Relaxed structures from a DFT study of an O vacancy in a stack of monoclinic HfO2(010) between Mo(110) electrodes with 5.6 more O per nm²

They can include metastable forms and reference structures, such as a clean host or a free molecule. Learned potentials proposed many of the starting structures, and made any amorphous part.

A periodic cell (Hf56Mo75O123), relaxed in HSE06:
254
Lattice="10.59 0 0 -1.6816 10.0883 0 -0.1836 -0.7258 30.254" pbc="T T T"
Mo 2.363 4.374 0.001
Mo 7.881 5.628 0.034
Mo 7.588 0.474 0.117
Mo 4.973 2.47 0.075
Mo 7.639 3.066 0.1
Mo -0.197 3.81 0.139
Mo -0.051 6.448 0.093
Mo 8.119 8.311 0.08
Mo 0.185 9.106 0.135
Mo 6.186 1.361 2.138
Mo 3.763 3.411 2.142
Mo 4.013 6.094 2.126
Mo 4.231 8.763 2.118
Mo 6.999 9.463 2.143
Mo 0.784 0.019 2.158
Mo 3.491 0.693 2.171
Mo 8.973 2.062 2.244
Mo 1.029 2.68 2.172
Mo 6.465 4.073 2.247
Mo 9.149 4.746 2.242
Mo 1.308 5.421 2.217
Mo 6.669 6.749 2.212
Mo -1.164 7.384 2.22
Mo 1.534 8.072 2.207
Mo 3.05 9.771 4.346
Mo 7.43 0.369 4.382
Mo 10.124 1.039 4.383
Mo 2.268 1.712 4.381
Mo 4.969 2.383 4.372
Mo 7.675 3.067 4.369
Mo -0.177 3.736 4.424
Mo 2.535 4.42 4.365
Mo 5.211 5.069 4.395
Mo 7.946 5.738 4.418
Mo 0.064 6.409 4.425
Mo 2.793 7.099 4.397
Mo 5.498 7.759 4.374
Mo 8.213 8.443 4.411
Mo 0.322 9.096 4.4
Mo 6.217 1.352 6.493
Mo 1.087 2.728 6.533
Mo 0.789 -0.013 6.615
Mo 3.524 0.703 6.584
Mo 8.943 2.024 6.581
Mo 3.765 3.398 6.632
Mo 6.439 4.064 6.562
Mo 9.178 4.724 6.604
Mo 1.296 5.429 6.649
Mo 3.99 6.078 6.629
Mo 6.708 6.749 6.591
Mo -1.178 7.373 6.647
Mo 1.573 8.124 6.591
Mo 4.273 8.781 6.598
Mo 6.974 9.409 6.599
Mo 10.205 1.213 8.624
Mo 0.278 9.124 8.629
Mo 2.299 1.655 8.719
Mo 5.078 2.295 8.679
Mo 7.635 2.913 8.656
Mo 7.924 5.633 8.729
Mo 3.158 9.799 8.668
Mo 7.434 0.401 8.771
Mo -0.132 3.806 8.824
Mo 2.468 4.25 8.82
Mo 5.327 5.117 8.83
Mo 0.103 6.465 8.762
Mo 2.743 7.172 8.817
Mo 5.47 7.688 8.795
Mo 8.053 8.372 8.949
O 9.233 0.049 9.909
O 3.573 5.424 10.105
O 9.481 5.421 10.14
O 3.97 8.004 10.437
O -0.197 2.327 10.52
O 2.561 2.786 10.488
O 6.708 7.865 10.531
O 2.213 0.167 10.561
O 6.619 5.299 10.586
O 1.286 7.218 10.604
O 5.103 2.77 10.658
O 7.81 3.003 10.672
O -1.31 8.168 10.705
O 6.98 0.391 10.913
Hf 3.793 1.373 11.424
Hf 8.728 1.402 11.438
Hf 8.111 6.541 11.476
Hf 1.117 3.335 11.696
Hf 2.816 6.483 11.664
Hf 6.381 3.695 11.927
Hf 0.232 8.697 11.893
Hf 5.431 8.742 11.907
O 2.08 9.701 12.508
O 8.836 -0.247 12.674
O 2.279 4.769 12.7
O 8.079 4.838 12.763
O 2.302 2.172 12.974
O 4.078 7.387 13.014
O 4.899 2.313 13.097
O 7.546 2.313 13.149
O -0.304 2.719 13.123
O -1.157 7.309 13.096
O 6.744 7.361 13.078
O 5.214 4.858 13.244
O 1.448 7.375 13.206
O 0.969 -0.264 13.389
O 6.28 -0.307 13.548
Hf 3.639 3.702 14.054
Hf 2.872 8.788 14.144
Hf 8.12 8.771 14.053
Hf 8.835 3.674 14.216
Hf 0.96 1.444 14.545
Hf 5.45 6.479 14.517
Hf 6.229 1.434 14.572
Hf 0.149 6.72 14.68
O 4.491 0.409 15.243
O 9.818 0.427 15.182
O 3.724 5.419 15.208
O 9.163 5.436 15.209
O 2.364 2.834 15.528
O 7.649 2.808 15.641
O 6.891 7.867 15.595
O -0.286 2.838 15.717
O 4.997 2.869 15.683
O 4.237 7.84 15.671
O -1.069 7.943 15.728
O 1.575 7.936 15.684
O 1.103 5.427 15.94
O 6.428 5.386 15.94
O 1.858 0.428 16.076
O 7.169 0.398 16.101
Hf 8.916 1.42 16.746
Hf 3.596 1.483 16.725
Hf 2.811 6.472 16.707
Hf 8.09 6.486 16.714
Hf 1.021 3.72 17.139
Hf 5.509 8.738 17.149
Hf 6.312 3.703 17.16
Hf 0.217 8.802 17.226
O 8.941 -0.314 17.813
O 2.768 4.754 17.804
O 8.061 4.754 17.801
O 3.619 -0.25 17.852
O -0.397 2.316 18.219
O 4.897 2.324 18.201
O -1.22 7.373 18.201
O 4.074 7.364 18.191
O 2.237 2.346 18.256
O 7.542 2.326 18.27
O 6.731 7.336 18.251
O 1.431 7.37 18.285
O 0.117 4.773 18.61
O 5.407 4.774 18.62
O 0.978 -0.28 18.697
O 6.289 -0.312 18.669
Hf 3.687 3.714 19.323
Hf 8.978 3.71 19.314
Hf 2.863 8.745 19.326
Hf 8.152 8.741 19.337
Hf 6.28 1.43 19.761
Hf 0.974 1.457 19.773
Hf 0.149 6.483 19.765
Hf 5.434 6.491 19.755
O 4.553 0.384 20.432
O 9.837 0.396 20.424
O 3.702 5.444 20.412
O 8.997 5.445 20.402
O 2.416 2.817 20.79
O 7.708 2.822 20.777
O 1.576 7.874 20.799
O 6.863 7.873 20.78
O -0.24 2.84 20.872
O 5.057 2.829 20.858
O -1.072 7.868 20.877
O 4.219 7.863 20.889
O 1.065 5.424 21.237
O 6.355 5.434 21.224
O 1.896 0.395 21.265
O 7.197 0.389 21.253
Hf 3.63 1.427 21.924
Hf 8.926 1.448 21.927
Hf 2.786 6.488 21.938
Hf 8.079 6.489 21.918
Hf 6.344 3.701 22.334
Hf 1.058 3.682 22.359
Hf 0.22 8.74 22.363
Hf 5.496 8.745 22.369
O 8.921 -0.288 23.036
O 2.789 4.741 23.009
O 8.082 4.749 22.983
O 3.626 -0.292 23.057
O -0.363 2.296 23.391
O 4.918 2.302 23.376
O 7.564 2.314 23.425
O 1.425 7.349 23.444
O -1.219 7.369 23.396
O 4.062 7.366 23.433
O 6.714 7.351 23.44
O 2.276 2.304 23.483
O 6.248 -0.291 23.832
O 0.148 4.745 23.818
O 5.43 4.741 23.823
O 1.018 -0.297 23.871
Hf 3.698 3.683 24.502
Hf 9 3.707 24.483
Hf 8.184 8.765 24.499
Hf 2.869 8.772 24.56
Hf 6.269 1.453 24.936
Hf 0.166 6.445 24.943
Hf 1.037 1.403 25.028
Hf 5.455 6.453 24.957
O 3.738 5.369 25.641
O 9.017 5.434 25.593
O 9.961 0.326 25.708
O 4.619 0.366 25.754
O 7.683 2.866 25.901
O 1.604 7.797 25.941
O 6.932 7.869 25.928
O -0.267 2.814 26.02
O 5.075 2.827 26.024
O 2.392 2.86 26.001
O -1.015 7.855 26.113
O 4.257 7.774 26.191
O 7.301 0.336 26.276
O 6.408 5.472 26.42
O 2.095 0.354 26.496
O 1.036 5.407 26.46
Hf 8.876 1.514 27.066
Hf 3.68 1.673 27.188
Hf 2.791 6.352 27.153
Hf 8.155 6.505 27.156
Hf 5.682 8.76 27.405
Hf 0.314 8.645 27.475
Hf 0.858 3.622 27.645
Hf 6.416 3.746 27.55
O 8.062 4.838 28.249
O 7.402 2.197 28.336
O 8.694 -0.1 28.404
O -0.448 2.185 28.53
O 2.168 2.341 28.533
O 4.732 3.034 28.525
O 6.8 7.383 28.503
O 2 7.779 28.469
O 2.164 4.926 28.556
O -0.878 7.21 28.679
O 3.919 0.467 28.883
O 4.229 6.039 28.861
O 1.118 -0.282 28.96
O 4.51 8.772 29.07
Mo 9.925 0.379 30.076
Mo 2.138 1.004 30.219
Mo 5.012 4.452 30.191
Mo 2.5 6.326 30.174
Mo 5.418 7.044 30.188
Mo 2.67 8.976 30.208

A periodic cell (Hf56Mo75O123), relaxed in HSE06:
254
Lattice="10.59 0 0 -1.6816 10.0883 0 -0.1836 -0.7258 30.254" pbc="T T T"
Mo 7.86 5.652 0.033
Mo 7.589 0.497 0.117
Mo 4.97 2.493 0.079
Mo 7.636 3.086 0.108
Mo -0.061 6.475 0.099
Mo 8.106 8.327 0.084
Mo 0.18 9.128 0.144
Mo -0.182 3.833 0.151
Mo 3.754 3.439 2.142
Mo 4 6.118 2.132
Mo 4.221 8.79 2.121
Mo 0.777 0.045 2.166
Mo 3.481 0.72 2.179
Mo 6.176 1.386 2.152
Mo 8.962 2.09 2.248
Mo 1.019 2.713 2.192
Mo 9.138 4.775 2.245
Mo 1.3 5.452 2.233
Mo 6.66 6.781 2.23
Mo -1.174 7.413 2.228
Mo 1.527 8.098 2.218
Mo 6.992 9.494 2.151
Mo 6.458 4.101 2.253
Mo 7.414 0.409 4.389
Mo 10.105 1.071 4.395
Mo 2.253 1.753 4.387
Mo 4.952 2.419 4.369
Mo 7.665 3.105 4.379
Mo -0.197 3.763 4.43
Mo 2.516 4.465 4.384
Mo 5.192 5.102 4.402
Mo 7.932 5.777 4.429
Mo 0.05 6.444 4.432
Mo 2.781 7.149 4.402
Mo 5.483 7.795 4.385
Mo 8.202 8.476 4.43
Mo 0.305 9.132 4.418
Mo 3.029 9.81 4.358
Mo 6.211 1.387 6.5
Mo 1.071 2.764 6.533
Mo 0.777 0.039 6.65
Mo 3.511 0.75 6.582
Mo 8.921 2.068 6.601
Mo 3.739 3.439 6.637
Mo 6.412 4.092 6.556
Mo 9.178 4.779 6.618
Mo 1.289 5.458 6.643
Mo 6.678 6.778 6.601
Mo 1.532 8.141 6.615
Mo 4.249 8.824 6.61
Mo 6.961 9.446 6.616
Mo 3.979 6.128 6.653
Mo -1.19 7.428 6.669
Mo 3.076 9.846 8.615
Mo 10.182 1.304 8.653
Mo 5.041 2.372 8.701
Mo 7.581 2.944 8.678
Mo 7.866 5.633 8.708
Mo 0.266 9.201 8.699
Mo 7.425 0.408 8.809
Mo 2.257 1.744 8.762
Mo -0.202 3.906 8.824
Mo 2.437 4.309 8.791
Mo 5.281 5.109 8.823
Mo 5.475 7.764 8.833
Mo 0.087 6.561 8.919
Mo 2.706 7.235 8.865
Mo 7.995 8.434 8.884
O 9.312 0.081 9.944
O 3.557 5.459 10.04
O 9.425 5.428 10.148
O -0.905 8.135 10.166
O -0.253 2.52 10.502
O 2.383 2.918 10.516
O 4.069 7.917 10.491
O 2.14 0.259 10.591
O 6.543 5.268 10.573
O 1.379 7.128 10.614
O 6.812 7.856 10.559
O 4.996 2.779 10.672
O 7.746 2.951 10.67
O 7.025 0.364 10.902
Hf 8.782 1.422 11.501
Hf 3.631 1.483 11.482
Hf 8.061 6.413 11.505
Hf 2.908 6.441 11.718
Hf 0.954 3.425 11.93
Hf 0.295 8.688 11.867
Hf 5.474 8.742 11.948
Hf 6.323 3.629 11.964
O 2.053 9.719 12.475
O 2.534 4.702 12.649
O 8.869 -0.295 12.67
O 7.971 4.797 12.728
O -1.177 7.371 12.851
O 2.24 2.204 13.032
O -0.417 2.315 13.029
O 4.875 2.302 13.104
O 7.532 2.289 13.13
O 6.76 7.31 13.096
O 1.476 7.36 13.149
O 4.111 7.387 13.063
O 5.267 4.831 13.308
O 1.015 -0.315 13.367
O 6.281 -0.307 13.537
Hf 3.66 3.698 14.111
Hf 8.959 3.699 14.114
Hf 8.169 8.715 14.052
Hf 2.865 8.776 14.147
Hf 0.156 6.443 14.52
Hf 0.97 1.371 14.567
Hf 6.263 1.431 14.582
Hf 5.464 6.47 14.556
O 9.855 0.34 15.213
O 4.502 0.398 15.23
O 3.72 5.417 15.225
O 9.046 5.416 15.192
O 2.397 2.788 15.571
O 7.707 2.807 15.63
O -1.04 7.825 15.622
O 1.604 7.865 15.641
O 6.896 7.856 15.598
O -0.239 2.784 15.68
O 5.037 2.84 15.701
O 4.242 7.844 15.686
O 1.081 5.397 15.983
O 6.39 5.395 16.009
O 1.89 0.364 16.064
O 7.183 0.385 16.093
Hf 3.62 1.439 16.738
Hf 8.933 1.414 16.712
Hf 2.806 6.469 16.713
Hf 8.107 6.469 16.692
Hf 1.044 3.68 17.135
Hf 0.227 8.708 17.142
Hf 6.354 3.681 17.155
Hf 5.523 8.726 17.153
O 3.631 -0.31 17.827
O 8.94 -0.318 17.818
O 2.781 4.724 17.805
O 8.091 4.736 17.805
O -0.376 2.295 18.198
O 4.918 2.294 18.211
O -1.206 7.346 18.169
O 4.082 7.342 18.203
O 2.263 2.304 18.265
O 7.57 2.301 18.28
O 1.439 7.332 18.28
O 6.738 7.331 18.265
O 0.142 4.736 18.629
O 5.434 4.738 18.644
O 0.999 -0.324 18.659
O 6.29 -0.327 18.67
Hf 3.702 3.697 19.314
Hf 8.998 3.688 19.304
Hf 2.864 8.728 19.315
Hf 8.167 8.725 19.308
Hf 0.99 1.41 19.747
Hf 5.445 6.472 19.746
Hf 6.292 1.417 19.753
Hf 0.157 6.457 19.753
O 4.557 0.367 20.43
O 9.852 0.37 20.416
O 3.708 5.425 20.414
O 9.005 5.426 20.401
O 2.428 2.798 20.794
O 7.721 2.81 20.785
O 1.585 7.856 20.799
O 6.876 7.862 20.786
O -0.223 2.807 20.868
O 5.07 2.807 20.87
O -1.06 7.846 20.873
O 4.23 7.844 20.898
O 1.072 5.411 21.243
O 6.362 5.424 21.236
O 1.909 0.374 21.261
O 7.208 0.376 21.256
Hf 3.642 1.415 21.913
Hf 8.941 1.431 21.911
Hf 2.797 6.473 21.928
Hf 8.089 6.478 21.904
Hf 1.067 3.662 22.344
Hf 6.356 3.688 22.329
Hf 0.228 8.722 22.352
Hf 5.506 8.73 22.358
O 8.931 -0.298 23.035
O 2.796 4.729 23.01
O 8.091 4.741 22.987
O 3.632 -0.303 23.057
O -0.355 2.283 23.395
O 4.923 2.291 23.385
O 7.574 2.302 23.433
O 1.431 7.339 23.449
O 6.721 7.343 23.448
O -1.214 7.359 23.4
O 4.067 7.354 23.443
O 2.282 2.291 23.49
O 6.257 -0.304 23.84
O 0.156 4.73 23.822
O 5.437 4.729 23.833
O 1.025 -0.311 23.875
Hf 3.701 3.678 24.494
Hf 9.003 3.697 24.474
Hf 8.185 8.758 24.492
Hf 2.87 8.767 24.551
Hf 6.272 1.446 24.929
Hf 0.166 6.435 24.931
Hf 5.455 6.448 24.948
Hf 1.034 1.394 25.016
O 3.739 5.36 25.649
O 9.018 5.425 25.598
O 9.96 0.32 25.713
O 4.617 0.362 25.759
O 7.684 2.864 25.909
O 1.605 7.794 25.946
O 6.933 7.869 25.933
O -0.265 2.807 26.024
O 5.078 2.82 26.034
O 2.388 2.86 26.011
O -1.014 7.844 26.125
O 4.26 7.765 26.205
O 7.299 0.34 26.29
O 6.409 5.474 26.428
O 2.098 0.352 26.504
O 1.036 5.406 26.464
Hf 8.878 1.513 27.068
Hf 2.792 6.355 27.147
Hf 8.15 6.503 27.146
Hf 3.679 1.672 27.179
Hf 5.681 8.759 27.403
Hf 6.415 3.743 27.543
Hf 0.314 8.643 27.47
Hf 0.864 3.62 27.628
O 8.058 4.846 28.263
O 8.689 -0.092 28.419
O 7.409 2.21 28.35
O -0.451 2.197 28.54
O 2.166 2.351 28.543
O 4.729 3.05 28.535
O 6.8 7.391 28.511
O 2.005 7.788 28.475
O 2.164 4.933 28.562
O -0.881 7.218 28.705
O 3.916 0.488 28.898
O 4.222 6.053 28.881
O 1.121 -0.274 28.962
O 4.51 8.788 29.079
Mo 9.927 0.399 30.08
Mo 2.147 1.011 30.215
Mo 2.166 3.661 30.249
Mo 5.017 4.478 30.197
Mo 2.477 6.352 30.175
Mo 5.405 7.07 30.199
Mo 2.665 8.994 30.214

A periodic cell (Hf56Mo75O123, net moment 1 μB), relaxed in HSE06:
254
Lattice="10.59 0 0 -1.6816 10.0883 0 -0.1836 -0.7258 30.254" pbc="T T T"
Mo 2.35 4.371 -0.002
Mo 7.872 5.625 0.036
Mo 7.586 0.473 0.125
Mo 4.966 2.465 0.087
Mo 7.643 3.066 0.115
Mo -0.176 3.811 0.15
Mo -0.055 6.449 0.112
Mo 8.116 8.306 0.082
Mo 0.21 9.106 0.149
Mo 3.764 3.408 2.148
Mo 4.007 6.088 2.138
Mo 4.232 8.758 2.134
Mo 0.784 0.009 2.169
Mo 3.492 0.688 2.196
Mo 6.178 1.352 2.163
Mo 8.975 2.057 2.25
Mo 1.033 2.684 2.2
Mo 1.308 5.421 2.242
Mo 6.675 6.75 2.228
Mo -1.163 7.385 2.235
Mo 1.54 8.071 2.235
Mo 7 9.467 2.155
Mo 6.466 4.067 2.256
Mo 9.154 4.743 2.252
Mo 7.426 0.365 4.386
Mo 10.124 1.027 4.408
Mo 2.268 1.701 4.391
Mo 4.963 2.371 4.374
Mo 7.675 3.065 4.379
Mo -0.175 3.721 4.435
Mo 2.526 4.422 4.402
Mo 5.205 5.062 4.406
Mo 7.943 5.735 4.428
Mo 2.798 7.117 4.412
Mo 5.491 7.757 4.385
Mo 8.217 8.429 4.436
Mo 0.325 9.088 4.427
Mo 3.031 9.764 4.391
Mo 0.071 6.409 4.452
Mo 6.226 1.35 6.513
Mo 6.426 4.031 6.547
Mo 3.519 0.69 6.611
Mo 8.917 1.993 6.588
Mo 1.071 2.745 6.569
Mo 3.756 3.392 6.643
Mo 9.187 4.72 6.601
Mo 1.336 5.438 6.648
Mo 6.709 6.721 6.604
Mo 4.282 8.788 6.621
Mo 6.968 9.378 6.627
Mo 0.794 -0.016 6.659
Mo 4.001 6.078 6.663
Mo -1.157 7.372 6.668
Mo 1.525 8.074 6.694
Mo 10.178 1.156 8.625
Mo -0.154 3.77 8.642
Mo 7.841 5.646 8.602
Mo 3.145 9.802 8.643
Mo 5.042 2.339 8.711
Mo 7.625 2.955 8.684
Mo 0.221 9.111 8.719
Mo 7.431 0.392 8.836
Mo 2.29 1.673 8.786
Mo 2.504 4.268 8.797
Mo 5.264 5.069 8.844
Mo 2.795 7.192 8.873
Mo 5.484 7.715 8.855
Mo 8.075 8.417 8.92
Mo 0.059 6.339 9.107
O 9.286 0.027 9.978
O 3.604 5.424 10.108
O -0.916 8.028 10.306
O -0.256 2.424 10.396
O 2.313 2.958 10.519
O 6.675 5.276 10.543
O 6.849 7.809 10.539
O 4.097 7.947 10.479
O 2.17 0.234 10.567
O 1.461 7.169 10.59
O 4.985 2.788 10.689
O 7.758 2.985 10.682
O 7.026 0.39 10.907
O -0.507 5.287 11.072
Hf 8.785 1.455 11.483
Hf 3.561 1.555 11.528
Hf 8.241 6.363 11.49
Hf 0.736 3.74 11.655
Hf 2.944 6.458 11.738
Hf 0.307 8.714 11.902
Hf 5.525 8.752 11.93
Hf 6.322 3.682 11.951
O 2.041 9.781 12.503
O 8.874 -0.244 12.67
O 2.337 4.784 12.665
O 7.928 4.846 12.818
O 2.256 2.273 13.036
O -0.447 2.549 12.954
O -1.153 7.404 12.96
O 7.513 2.334 13.142
O 4.864 2.364 13.12
O 6.781 7.355 13.098
O 4.126 7.452 13.052
O 5.143 4.921 13.185
O 1.485 7.407 13.162
O 0.994 -0.246 13.336
O 6.287 -0.265 13.524
Hf 3.584 3.74 14.053
Hf 2.879 8.827 14.135
Hf 8.152 8.761 14.052
Hf 8.895 3.716 14.182
Hf 0.976 1.463 14.503
Hf 5.459 6.498 14.524
Hf 6.239 1.466 14.572
Hf 0.153 6.59 14.592
O 4.504 0.429 15.24
O 9.84 0.422 15.174
O 3.702 5.456 15.199
O 9.076 5.47 15.225
O 7.685 2.841 15.639
O 2.375 2.854 15.568
O 1.585 7.914 15.642
O 6.89 7.893 15.603
O -0.254 2.852 15.65
O 5.013 2.882 15.699
O -1.053 7.91 15.659
O 4.242 7.869 15.676
O 1.875 0.43 16.029
O 1.081 5.44 15.977
O 6.392 5.412 15.967
O 7.175 0.422 16.093
Hf 8.93 1.432 16.706
Hf 3.605 1.496 16.718
Hf 2.804 6.498 16.702
Hf 8.089 6.507 16.702
Hf 1.031 3.722 17.129
Hf 5.51 8.759 17.143
Hf 6.325 3.714 17.155
Hf 0.217 8.79 17.157
O 3.616 -0.253 17.827
O 8.939 -0.291 17.807
O 2.768 4.764 17.805
O 8.061 4.775 17.81
O -0.389 2.332 18.183
O 4.902 2.331 18.211
O -1.22 7.386 18.178
O 4.068 7.376 18.196
O 2.246 2.347 18.263
O 7.551 2.336 18.275
O 1.424 7.383 18.274
O 6.721 7.364 18.265
O 0.123 4.774 18.62
O 5.41 4.779 18.632
O 0.981 -0.277 18.663
O 6.281 -0.297 18.666
Hf 3.686 3.726 19.314
Hf 8.98 3.72 19.297
Hf 2.851 8.761 19.308
Hf 8.153 8.753 19.313
Hf 0.146 6.492 19.748
Hf 5.43 6.504 19.748
Hf 6.28 1.445 19.75
Hf 0.978 1.452 19.752
O 4.546 0.394 20.428
O 9.839 0.402 20.413
O 3.698 5.452 20.415
O 8.994 5.455 20.399
O 2.417 2.824 20.794
O 7.71 2.834 20.782
O 1.575 7.882 20.796
O 6.865 7.886 20.786
O -0.236 2.839 20.863
O 5.058 2.835 20.867
O -1.073 7.877 20.873
O 4.216 7.873 20.895
O 1.059 5.437 21.24
O 6.35 5.448 21.233
O 1.895 0.4 21.26
O 7.195 0.4 21.255
Hf 3.631 1.436 21.914
Hf 8.928 1.454 21.911
Hf 2.784 6.496 21.928
Hf 8.079 6.497 21.905
Hf 1.057 3.687 22.345
Hf 6.346 3.709 22.328
Hf 0.218 8.744 22.352
Hf 5.496 8.752 22.359
O 8.922 -0.28 23.034
O 2.787 4.748 23.011
O 8.082 4.758 22.985
O 3.623 -0.285 23.056
O -0.365 2.3 23.39
O 4.914 2.306 23.384
O 7.562 2.321 23.432
O -1.223 7.374 23.401
O 1.421 7.358 23.449
O 4.058 7.369 23.442
O 6.71 7.361 23.448
O 2.272 2.311 23.491
O 6.247 -0.289 23.84
O 0.147 4.746 23.823
O 5.428 4.744 23.833
O 1.015 -0.297 23.876
Hf 3.692 3.69 24.496
Hf 8.994 3.709 24.475
Hf 8.174 8.77 24.491
Hf 2.861 8.778 24.55
Hf 6.265 1.458 24.932
Hf 0.159 6.448 24.935
Hf 1.028 1.406 25.017
Hf 5.448 6.459 24.953
O 3.732 5.369 25.649
O 9.011 5.436 25.596
O 9.952 0.329 25.711
O 4.61 0.37 25.759
O 7.68 2.87 25.911
O 1.6 7.801 25.948
O 6.928 7.873 25.935
O -0.271 2.816 26.019
O 5.071 2.829 26.035
O 2.383 2.864 26.016
O -1.021 7.851 26.132
O 4.254 7.772 26.207
O 7.29 0.344 26.292
O 6.402 5.477 26.432
O 2.087 0.356 26.506
O 1.028 5.414 26.468
Hf 8.874 1.517 27.071
Hf 3.678 1.671 27.186
Hf 2.786 6.356 27.153
Hf 8.145 6.502 27.151
Hf 5.679 8.762 27.406
Hf 6.412 3.743 27.549
Hf 0.31 8.647 27.47
Hf 0.865 3.618 27.627
O 8.059 4.84 28.26
O 8.69 -0.096 28.42
O 7.404 2.204 28.354
O -0.448 2.198 28.531
O 2.166 2.34 28.546
O 4.733 3.03 28.542
O 6.8 7.387 28.514
O 1.992 7.778 28.481
O 2.168 4.922 28.56
O -0.878 7.21 28.72
O 3.911 0.467 28.893
O 4.226 6.038 28.882
O 1.125 -0.29 28.98
O 4.51 8.764 29.081
Mo 9.92 0.374 30.094
Mo 2.144 1.005 30.224
Mo 5.021 4.459 30.203
Mo 2.496 6.328 30.182
Mo 5.414 7.049 30.2
Mo 2.666 8.978 30.217
